Relaxed structures from a DFT study of interstitial Li at the coherent twin boundary on (111) in ZnSe (F-43m)

They can include metastable forms and reference structures, such as a clean host or a free molecule. Learned potentials proposed many of the starting structures, and made any amorphous part.

A guest at one site (LiSe120Zn120, charge +1), relaxed in r2SCAN:
241
Lattice="12.0207 -6.9402 0 0 13.8803 0 0 0 32.7394" pbc="T T T"
Se 10.019 -3.472 2.437
Se 0.011 0.004 2.427
Se 4.008 0.004 2.441
Se 8.016 0.004 2.441
Se 12.014 0.003 2.427
Se 2.01 3.466 2.441
Se 6.012 3.469 2.437
Se 10.015 3.465 2.441
Se 4.013 6.937 2.44
Se 8.011 6.937 2.44
Se 2.005 10.409 2.437
Se 6.012 10.399 2.427
Zn 8.018 -4.628 3.243
Zn 6.012 -1.168 3.209
Zn 10.018 -1.16 3.243
Zn 0.001 2.313 3.243
Zn 4.015 2.315 3.246
Zn 8.01 2.316 3.246
Zn 1.997 5.787 3.209
Zn 6.012 5.775 3.245
Zn 10.027 5.787 3.209
Zn 0.003 9.253 3.243
Zn 4.007 9.252 3.243
Zn 2.006 12.72 3.243
Se 2.019 -1.15 5.706
Se 6.013 -1.23 5.679
Se 10.006 -1.151 5.706
Se 0.016 2.32 5.706
Se 4.031 2.324 5.735
Se 7.994 2.324 5.734
Se 12.009 2.319 5.706
Se 1.944 5.818 5.679
Se 6.013 5.757 5.734
Se 10.081 5.818 5.679
Se 4.009 9.237 5.706
Se 8.016 9.237 5.706
Zn 10.032 -5.759 6.536
Zn 8.033 -2.339 6.536
Zn 11.994 -2.317 6.536
Zn 6.013 1.023 6.474
Zn 2.007 1.156 6.542
Zn 10.018 1.156 6.543
Zn 3.895 4.692 6.474
Zn 8.131 4.692 6.475
Zn 1.993 8.121 6.536
Zn 6.012 8.094 6.542
Zn 3.993 11.542 6.536
Zn 0.031 11.563 6.536
Li 6.013 3.469 7.754
Se 10.014 -5.781 8.992
Se 4.003 -2.312 8.992
Se 8.022 -2.312 8.992
Se 1.993 1.148 8.998
Se 10.033 1.148 8.999
Se 6.013 1.159 8.982
Se 0.002 4.618 8.992
Se 4.012 4.624 8.982
Se 8.014 4.624 8.982
Se 2.011 8.1 8.992
Se 6.013 8.111 8.998
Se 0.003 11.559 8.992
Zn 8.018 -4.621 9.835
Zn 12.016 -4.63 9.835
Zn 6.013 -1.207 9.837
Zn 10.024 -1.164 9.835
Zn 1.964 5.807 9.837
Zn 10.062 5.807 9.837
Zn 0.009 9.251 9.835
Zn 4.007 9.259 9.835
Zn 2.001 12.717 9.835
Zn 3.967 2.288 9.858
Zn 8.058 2.288 9.857
Zn 6.012 5.831 9.857
Se 8.016 -4.624 12.275
Se 12.019 -4.63 12.275
Se 6.012 -1.151 12.27
Se 10.023 -1.16 12.275
Se 4.008 2.312 12.282
Se 8.017 2.312 12.282
Se 2.011 5.779 12.27
Se 6.013 5.783 12.282
Se 10.014 5.779 12.27
Se 0.006 9.25 12.275
Se 4.009 9.257 12.275
Se 2.002 12.721 12.275
Zn 6.012 -3.468 13.102
Zn 10.019 -3.471 13.107
Zn 4.003 -0.007 13.105
Zn 8.022 -0.007 13.105
Zn 1.997 3.467 13.104
Zn 6.012 3.469 13.107
Zn 10.028 3.467 13.105
Zn 0.005 6.938 13.102
Zn 4.007 6.948 13.104
Zn 8.018 6.948 13.104
Zn 2.006 10.409 13.107
Zn 0 13.878 13.103
Se 6.012 -3.468 15.544
Se 10.019 -3.471 15.548
Se 4.008 -0.001 15.545
Se 8.016 -0.001 15.545
Se 2.005 3.469 15.545
Se 6.012 3.469 15.546
Se 10.019 3.469 15.545
Se 0.004 6.938 15.544
Se 4.008 6.94 15.545
Se 8.016 6.94 15.545
Se 2.005 10.409 15.548
Se 0 13.878 15.544
Zn 10.019 -5.784 16.372
Zn 4.008 -2.314 16.372
Zn 8.016 -2.314 16.372
Zn 2.003 1.155 16.369
Zn 6.012 1.155 16.37
Zn 10.021 1.155 16.369
Zn 0.001 4.626 16.372
Zn 4.007 4.626 16.37
Zn 8.016 4.626 16.37
Zn 2.005 8.096 16.372
Zn 6.012 8.098 16.369
Zn 0.002 11.566 16.372
Se 10.018 -5.784 18.816
Se 4.008 -2.314 18.816
Se 8.015 -2.314 18.816
Se 2.004 1.156 18.814
Se 6.012 1.156 18.815
Se 10.019 1.156 18.814
Se 0.002 4.626 18.816
Se 4.008 4.626 18.815
Se 8.015 4.626 18.815
Se 2.005 8.096 18.816
Se 6.012 8.097 18.814
Se 0.001 11.566 18.816
Zn 8.015 -4.627 19.636
Zn 2.004 -1.157 19.636
Zn 6.012 -1.157 19.637
Zn 10.019 -1.157 19.636
Zn 0.001 2.312 19.636
Zn 4.008 2.312 19.635
Zn 8.016 2.312 19.635
Zn 2.005 5.783 19.637
Zn 6.011 5.783 19.635
Zn 10.018 5.783 19.637
Zn 0.001 9.252 19.636
Zn 4.008 9.253 19.636
Se 8.015 -4.627 22.085
Se 2.004 -1.157 22.085
Se 6.011 -1.157 22.085
Se 10.018 -1.157 22.085
Se 0.001 2.312 22.085
Se 4.008 2.313 22.084
Se 8.015 2.313 22.084
Se 2.005 5.783 22.085
Se 6.011 5.783 22.084
Se 10.018 5.783 22.085
Se 0.001 9.253 22.085
Se 4.008 9.253 22.085
Zn 6.011 -3.471 22.907
Zn 10.018 -3.471 22.906
Zn 0.001 -0.001 22.907
Zn 4.008 -0.001 22.907
Zn 8.015 -0.001 22.907
Zn 2.004 3.469 22.907
Zn 6.011 3.469 22.905
Zn 10.018 3.469 22.907
Zn 0.001 6.939 22.907
Zn 4.008 6.94 22.907
Zn 8.015 6.94 22.907
Zn 2.004 10.409 22.906
Se 6.011 -3.471 25.366
Se 10.018 -3.471 25.365
Se 0.001 -0.001 25.366
Se 4.008 -0.001 25.366
Se 8.015 -0.001 25.366
Se 2.004 3.469 25.366
Se 6.011 3.469 25.364
Se 10.018 3.469 25.366
Se 0.001 6.939 25.366
Se 4.008 6.94 25.366
Se 8.015 6.94 25.366
Se 2.004 10.409 25.365
Zn 8.015 -4.627 26.18
Zn 2.004 -1.158 26.18
Zn 6.011 -1.157 26.18
Zn 10.019 -1.158 26.18
Zn 0.001 2.313 26.18
Zn 4.008 2.313 26.179
Zn 8.014 2.313 26.179
Zn 2.005 5.783 26.18
Zn 6.011 5.782 26.179
Zn 10.018 5.783 26.18
Zn 0.001 9.253 26.18
Zn 4.008 9.253 26.18
Se 8.015 -4.627 28.636
Se 2.004 -1.158 28.636
Se 6.011 -1.158 28.637
Se 10.019 -1.158 28.636
Se 0 2.312 28.636
Se 4.009 2.313 28.635
Se 8.014 2.313 28.635
Se 2.005 5.783 28.637
Se 6.012 5.782 28.635
Se 10.018 5.782 28.637
Se 0.002 9.252 28.636
Se 4.008 9.254 28.636
Zn 10.017 -5.785 29.445
Zn 4.008 -2.313 29.445
Zn 8.016 -2.313 29.445
Zn 2.005 1.156 29.441
Zn 6.012 1.156 29.444
Zn 10.018 1.156 29.441
Zn 0.002 4.625 29.446
Zn 4.008 4.626 29.444
Zn 8.015 4.626 29.444
Zn 2.006 8.096 29.445
Zn 6.012 8.095 29.441
Zn 0 11.565 29.445
Se 4.008 -2.312 31.907
Se 8.016 -2.312 31.907
Se 2.006 1.156 31.902
Se 6.012 1.156 31.907
Se 10.017 1.156 31.902
Se 0.003 4.624 31.908
Se 4.009 4.625 31.906
Se 8.015 4.625 31.906
Se 2.007 8.095 31.907
Se 6.012 8.094 31.902
Se 10.017 8.095 31.907
Se 0 11.564 31.907
Zn 10.019 -3.471 32.712
Zn 0.003 0 32.704
Zn 4.007 0.002 32.712
Zn 8.016 0.002 32.712
Zn 2.007 3.467 32.712
Zn 6.012 3.469 32.707
Zn 10.017 3.467 32.712
Zn 0 6.94 32.704
Zn 4.011 6.938 32.712
Zn 8.013 6.938 32.712
Zn 2.005 10.409 32.712
Zn 6.012 10.407 32.704

A guest at one site (LiSe120Zn120, charge +1), relaxed in r2SCAN:
241
Lattice="12.0207 -6.9402 0 0 13.8803 0 0 0 32.7394" pbc="T T T"
Se 6.007 -3.469 2.431
Se 9.997 -3.459 2.408
Se 4.01 -0.002 2.429
Se 8.011 0.002 2.431
Se 2.025 3.481 2.408
Se 6.015 3.471 2.431
Se 10.018 3.465 2.431
Se 0.001 6.942 2.429
Se 4.011 6.942 2.431
Se 8.012 6.938 2.429
Se 2.005 10.405 2.431
Se 0.001 13.855 2.408
Zn 0.001 2.312 3.052
Zn 2.014 -1.164 3.229
Zn 6.013 -1.159 3.242
Zn 10.018 -1.146 3.229
Zn 4.018 2.307 3.229
Zn 8.015 2.313 3.245
Zn 2.005 5.794 3.229
Zn 6.01 5.782 3.242
Zn 10.008 5.776 3.229
Zn 8.004 9.247 3.229
Zn 0.001 9.255 3.242
Zn 4.008 9.253 3.246
Se 0.001 2.313 5.566
Se 6.008 -1.156 5.703
Se 10.001 -1.145 5.698
Se 4.026 2.322 5.697
Se 8.015 2.313 5.707
Se 2.021 5.795 5.697
Se 6.014 5.784 5.704
Se 10.017 5.763 5.698
Se 0.001 9.25 5.704
Se 4.008 9.253 5.708
Se 7.997 9.262 5.698
Se 2.006 12.702 5.698
Zn 2.06 1.124 6.448
Zn 0.001 4.691 6.449
Zn 9.963 8.064 6.449
Zn 4.019 -2.321 6.537
Zn 8.004 -2.308 6.532
Zn 6.023 1.15 6.537
Zn 10.018 1.17 6.537
Zn 4.018 4.633 6.532
Zn 8.004 4.619 6.537
Zn 2.004 8.109 6.537
Zn 6 8.09 6.536
Zn 0.001 11.554 6.532
Li 0.001 2.313 7.872
Se 10.066 -5.756 9.008
Se 3.998 -2.308 8.995
Se 8.003 -2.307 8.988
Se 10.019 1.145 8.995
Se 1.957 1.184 9.008
Se 6 1.161 8.995
Se 0.001 4.572 9.008
Se 4.02 4.633 8.988
Se 8.024 4.633 8.995
Se 2.003 8.085 8.995
Se 6.022 8.101 8.995
Se 0.001 11.553 8.988
Zn 8.01 -4.605 9.821
Zn 9.997 -1.163 9.822
Zn 5.998 -1.15 9.828
Zn 4.012 2.335 9.821
Zn 8.014 2.313 9.822
Zn 2.025 5.777 9.822
Zn 6.024 5.791 9.828
Zn 10.035 5.768 9.821
Zn 0.001 9.238 9.828
Zn 4.008 9.253 9.822
Zn 1.988 12.709 9.822
Zn 0.002 2.314 10.215
Se 8.016 -4.628 12.268
Se 2.005 -1.156 12.268
Se 6.01 -1.157 12.271
Se 10.019 -1.157 12.268
Se 4.007 2.312 12.268
Se 8.014 2.313 12.267
Se 2.003 5.783 12.268
Se 6.012 5.784 12.271
Se 10.018 5.784 12.268
Se 0.001 9.252 12.271
Se 4.008 9.253 12.267
Se 0.001 2.313 12.534
Zn 4.01 -0.002 13.104
Zn 8.011 0.003 13.097
Zn 6.016 3.471 13.097
Zn 10.016 3.465 13.097
Zn 0.001 6.942 13.104
Zn 4.011 6.943 13.097
Zn 8.013 6.939 13.104
Zn 2.006 10.405 13.097
Zn 6.007 10.41 13.097
Zn 9.952 -3.432 13.167
Zn 2.07 3.508 13.167
Zn 0.001 13.803 13.167
Se 6.009 -3.469 15.542
Se 4.007 0 15.545
Se 8.012 0 15.542
Se 6.013 3.471 15.542
Se 10.019 3.467 15.542
Se 0.001 6.939 15.546
Se 4.01 6.94 15.542
Se 8.015 6.94 15.545
Se 2.004 10.407 15.542
Se 10.002 -3.462 15.595
Se 2.02 3.478 15.595
Se 0.001 13.861 15.595
Zn 7.994 -2.302 16.393
Zn 2.012 1.151 16.387
Zn 6.011 1.159 16.369
Zn 10.015 1.154 16.369
Zn 0.001 4.635 16.387
Zn 4.028 4.638 16.393
Zn 8.017 4.624 16.369
Zn 2.007 8.095 16.369
Zn 6.011 8.099 16.369
Zn 10.01 8.092 16.387
Zn 0.001 11.543 16.393
Zn 4.005 11.565 16.369
Se 8.007 -2.31 18.832
Se 2.006 1.154 18.829
Se 6.011 1.157 18.814
Se 10.018 1.154 18.815
Se 0.001 4.628 18.829
Se 4.016 4.63 18.832
Se 8.016 4.626 18.814
Se 2.005 8.094 18.814
Se 6.012 8.097 18.814
Se 10.016 8.095 18.829
Se 0.001 11.557 18.832
Se 4.006 11.566 18.814
Zn 8.012 -4.627 19.642
Zn 6.003 -1.153 19.643
Zn 10.016 -1.156 19.642
Zn 0.001 2.312 19.643
Zn 4.011 2.313 19.642
Zn 8.015 2.312 19.635
Zn 2.007 5.785 19.642
Zn 6.019 5.787 19.643
Zn 10.018 5.779 19.642
Zn 0.001 9.243 19.643
Zn 4.008 9.252 19.635
Zn 2.005 12.719 19.642
Se 8.014 -4.628 22.089
Se 6.009 -1.156 22.089
Se 10.017 -1.157 22.089
Se 0.001 2.312 22.09
Se 4.009 2.313 22.089
Se 8.015 2.312 22.083
Se 2.006 5.783 22.089
Se 6.015 5.784 22.089
Se 10.018 5.781 22.089
Se 0.001 9.248 22.089
Se 4.008 9.252 22.083
Se 2.005 12.721 22.089
Zn 6.01 -3.471 22.907
Zn 10.018 -3.471 22.908
Zn 4.006 0 22.91
Zn 8.014 0 22.907
Zn 2.006 3.469 22.908
Zn 6.013 3.469 22.907
Zn 10.018 3.467 22.907
Zn 0.001 6.936 22.91
Zn 4.01 6.94 22.907
Zn 8.017 6.94 22.91
Zn 2.005 10.407 22.907
Zn 0.001 13.878 22.908
Se 6.011 -3.471 25.365
Se 10.018 -3.471 25.365
Se 0.001 -0.002 25.365
Se 4.007 -0.001 25.366
Se 8.014 -0.001 25.365
Se 2.005 3.469 25.365
Se 6.013 3.469 25.365
Se 10.019 3.467 25.365
Se 0.001 6.937 25.366
Se 4.009 6.939 25.365
Se 8.017 6.939 25.366
Se 2.005 10.408 25.365
Zn 8.015 -4.627 26.177
Zn 6.01 -1.157 26.177
Zn 10.018 -1.158 26.177
Zn 0.001 2.312 26.176
Zn 4.009 2.313 26.177
Zn 8.015 2.312 26.179
Zn 2.006 5.782 26.177
Zn 6.013 5.783 26.177
Zn 10.019 5.781 26.177
Zn 0.001 9.25 26.177
Zn 4.008 9.252 26.179
Zn 2.004 12.721 26.177
Se 8.014 -4.627 28.632
Se 6.009 -1.156 28.631
Se 10.017 -1.158 28.632
Se 0.001 2.312 28.631
Se 4.009 2.313 28.632
Se 8.015 2.312 28.634
Se 2.006 5.782 28.632
Se 6.015 5.784 28.631
Se 10.019 5.781 28.632
Se 0.001 9.249 28.631
Se 4.008 9.252 28.634
Se 2.004 12.721 28.632
Zn 4.007 -2.315 29.441
Zn 8.012 -2.313 29.434
Zn 2.006 1.155 29.435
Zn 6.012 1.156 29.441
Zn 10.018 1.155 29.441
Zn 0.001 4.626 29.435
Zn 4.012 4.627 29.434
Zn 8.016 4.625 29.441
Zn 2.005 8.095 29.441
Zn 6.012 8.096 29.44
Zn 10.018 8.095 29.435
Zn 0.001 11.562 29.435
Se 8.006 -2.309 31.894
Se 2.005 1.155 31.896
Se 6.011 1.157 31.901
Se 10.018 1.154 31.901
Se 0.001 4.627 31.896
Se 4.017 4.631 31.894
Se 8.017 4.626 31.901
Se 2.006 8.094 31.901
Se 6.012 8.097 31.901
Se 10.018 8.095 31.896
Se 0.001 11.556 31.894
Se 4.006 11.566 31.901
Zn 10.009 -3.466 32.681
Zn 4.009 -0.001 32.703
Zn 8.013 0.001 32.707
Zn 2.014 3.474 32.681
Zn 6.014 3.469 32.707
Zn 10.017 3.466 32.707
Zn 0.001 6.94 32.703
Zn 4.01 6.941 32.707
Zn 8.014 6.939 32.703
Zn 2.006 10.407 32.707
Zn 6.009 10.409 32.707
Zn 0.001 13.868 32.681

A guest at one site (LiSe120Zn120, charge +1), relaxed in r2SCAN:
241
Lattice="12.0207 -6.9402 0 0 13.8803 0 0 0 32.7394" pbc="T T T"
Se 6.002 -3.464 2.428
Se 10.022 -3.472 2.441
Se 0 0 2.437
Se 4.003 -0.003 2.441
Se 8.014 0 2.438
Se 1.999 3.468 2.441
Se 6.02 3.476 2.428
Se 10.017 3.476 2.441
Se 0 6.93 2.428
Se 4.007 6.941 2.438
Se 8.018 6.938 2.441
Se 2.004 10.416 2.441
Zn 8.006 -4.621 3.21
Zn 1.998 -1.153 3.246
Zn 6.012 -1.155 3.244
Zn 10.016 -1.156 3.243
Zn 0 2.307 3.246
Zn 4.016 2.319 3.21
Zn 8.015 2.312 3.244
Zn 2.006 5.784 3.243
Zn 6.01 5.785 3.244
Zn 10.024 5.787 3.246
Zn 0 9.244 3.21
Zn 4.007 9.252 3.244
Se 7.953 -4.59 5.68
Se 10.017 -1.172 5.707
Se 1.982 -1.144 5.735
Se 5.997 -1.148 5.707
Se 0 2.29 5.734
Se 4.069 2.35 5.68
Se 8.028 2.322 5.707
Se 2.004 5.768 5.707
Se 6.025 5.792 5.707
Se 10.04 5.796 5.735
Se 0.001 9.181 5.68
Se 3.994 9.262 5.707
Zn 9.904 -5.716 6.476
Zn 4.006 -2.312 6.544
Zn 8.001 -2.287 6.537
Zn 10.001 1.133 6.537
Zn 2.118 1.224 6.475
Zn 6.04 1.155 6.537
Zn 0 4.627 6.543
Zn 8.016 4.628 6.545
Zn 4.02 4.654 6.537
Zn 2.021 8.073 6.537
Zn 5.982 8.095 6.537
Zn 0.001 11.433 6.475
Li 0 13.877 7.754
Se 10.02 -5.785 8.984
Se 4.02 -2.321 9
Se 8.019 -2.309 8.994
Se 2.001 1.155 8.984
Se 6.011 1.15 8.994
Se 10.011 1.159 8.994
Se 0 4.642 8.999
Se 4.002 4.631 8.994
Se 8.001 4.619 9
Se 2.01 8.099 8.994
Se 6.01 8.09 8.994
Se 0 11.568 8.984
Zn 7.972 -4.602 9.838
Zn 6.017 -1.158 9.837
Zn 10.015 -1.15 9.837
Zn 4.049 2.338 9.838
Zn 8.009 2.308 9.837
Zn 2.006 5.79 9.837
Zn 6.004 5.782 9.837
Zn 0 9.203 9.839
Zn 4.012 9.248 9.837
Zn 2.045 -1.182 9.859
Zn 0 2.362 9.859
Zn 9.976 5.758 9.859
Se 8.02 -4.63 12.272
Se 2.004 -1.158 12.283
Se 6.014 -1.159 12.276
Se 10.018 -1.153 12.276
Se 0 2.314 12.283
Se 4.001 2.31 12.272
Se 8.01 2.311 12.277
Se 2.003 5.787 12.277
Se 6.007 5.781 12.276
Se 10.017 5.783 12.284
Se 0 9.26 12.272
Se 4.011 9.251 12.277
Zn 6.013 -3.472 13.104
Zn 10.015 -3.462 13.106
Zn 0 0 13.109
Zn 4.015 -0.002 13.106
Zn 8.014 0 13.108
Zn 2.006 3.478 13.106
Zn 6.008 3.469 13.104
Zn 10.011 3.464 13.106
Zn 0 6.943 13.104
Zn 4.007 6.94 13.108
Zn 8.006 6.938 13.106
Zn 2.01 10.404 13.106
Se 6.013 -3.471 15.546
Se 10.017 -3.47 15.546
Se 0 0 15.548
Se 4.008 0 15.546
Se 8.014 0 15.549
Se 2.004 3.47 15.546
Se 6.008 3.469 15.546
Se 10.017 3.47 15.547
Se 0 6.942 15.546
Se 4.007 6.94 15.549
Se 8.014 6.94 15.546
Se 2.004 10.41 15.547
Zn 10.016 -5.783 16.372
Zn 4.009 -2.314 16.37
Zn 8.014 -2.313 16.373
Zn 2.005 1.157 16.372
Zn 6.011 1.157 16.373
Zn 10.017 1.156 16.373
Zn 0 4.629 16.37
Zn 4.007 4.627 16.373
Zn 8.012 4.626 16.37
Zn 2.004 8.096 16.373
Zn 6.01 8.097 16.373
Zn 0 11.566 16.372
Se 10.017 -5.783 18.816
Se 4.008 -2.314 18.815
Se 8.014 -2.314 18.817
Se 2.004 1.157 18.816
Se 6.01 1.157 18.817
Se 10.017 1.157 18.817
Se 0 4.627 18.815
Se 4.007 4.627 18.817
Se 8.013 4.627 18.815
Se 2.004 8.097 18.817
Se 6.011 8.097 18.817
Se 0 11.567 18.816
Zn 8.014 -4.627 19.638
Zn 2.004 -1.157 19.636
Zn 6.01 -1.157 19.637
Zn 10.018 -1.157 19.637
Zn 0 2.314 19.636
Zn 4.007 2.313 19.638
Zn 8.014 2.314 19.637
Zn 2.003 5.784 19.637
Zn 6.01 5.783 19.637
Zn 10.017 5.783 19.636
Zn 0 9.254 19.638
Zn 4.007 9.254 19.637
Se 8.014 -4.627 22.086
Se 2.004 -1.157 22.085
Se 6.01 -1.157 22.085
Se 10.018 -1.157 22.085
Se 0 2.314 22.085
Se 4.007 2.313 22.086
Se 8.014 2.314 22.085
Se 2.003 5.783 22.085
Se 6.01 5.783 22.085
Se 10.017 5.783 22.085
Se 0 9.254 22.086
Se 4.007 9.254 22.086
Zn 6.011 -3.47 22.907
Zn 10.017 -3.47 22.907
Zn 0 0 22.905
Zn 4.007 0 22.907
Zn 8.014 0 22.907
Zn 2.003 3.47 22.907
Zn 6.01 3.47 22.907
Zn 10.017 3.47 22.907
Zn 0 6.94 22.908
Zn 4.007 6.94 22.907
Zn 8.014 6.94 22.907
Zn 2.004 10.41 22.907
Se 6.011 -3.47 25.366
Se 10.017 -3.47 25.366
Se 0 0 25.364
Se 4.007 0 25.366
Se 8.014 0 25.365
Se 2.004 3.47 25.366
Se 6.01 3.47 25.366
Se 10.017 3.47 25.366
Se 0 6.94 25.366
Se 4.007 6.94 25.365
Se 8.014 6.94 25.366
Se 2.004 10.41 25.366
Zn 8.014 -4.627 26.18
Zn 2.003 -1.156 26.179
Zn 6.011 -1.157 26.18
Zn 10.017 -1.156 26.18
Zn 0 2.313 26.179
Zn 4.007 2.313 26.18
Zn 8.014 2.313 26.18
Zn 2.004 5.784 26.18
Zn 6.01 5.783 26.18
Zn 10.018 5.784 26.179
Zn 0 9.254 26.18
Zn 4.007 9.253 26.18
Se 8.014 -4.627 28.637
Se 2.003 -1.156 28.635
Se 6.011 -1.157 28.636
Se 10.017 -1.156 28.636
Se 0 2.313 28.635
Se 4.007 2.313 28.637
Se 8.013 2.313 28.636
Se 2.004 5.785 28.636
Se 6.01 5.783 28.636
Se 10.018 5.784 28.635
Se 0 9.254 28.637
Se 4.008 9.253 28.636
Zn 10.017 -5.783 29.444
Zn 4.006 -2.313 29.441
Zn 8.015 -2.313 29.445
Zn 2.004 1.157 29.444
Zn 6.01 1.156 29.445
Zn 10.017 1.158 29.445
Zn 0 4.626 29.441
Zn 4.006 4.627 29.445
Zn 8.015 4.627 29.441
Zn 2.004 8.098 29.445
Zn 6.011 8.096 29.445
Zn 0 11.567 29.444
Se 10.017 -5.783 31.906
Se 4.005 -2.312 31.902
Se 8.016 -2.314 31.907
Se 2.004 1.157 31.906
Se 6.009 1.155 31.907
Se 10.017 1.159 31.907
Se 0 4.625 31.902
Se 4.005 4.627 31.907
Se 8.016 4.628 31.902
Se 2.004 8.099 31.907
Se 6.012 8.096 31.907
Se 0 11.567 31.907
Zn 6.008 -3.469 32.704
Zn 10.02 -3.47 32.712
Zn 0 0 32.706
Zn 4.005 -0.002 32.712
Zn 8.014 0 32.712
Zn 2.001 3.47 32.712
Zn 6.013 3.472 32.704
Zn 10.017 3.473 32.712
Zn 0 6.938 32.704
Zn 4.007 6.94 32.712
Zn 8.016 6.938 32.712
Zn 2.005 10.413 32.712
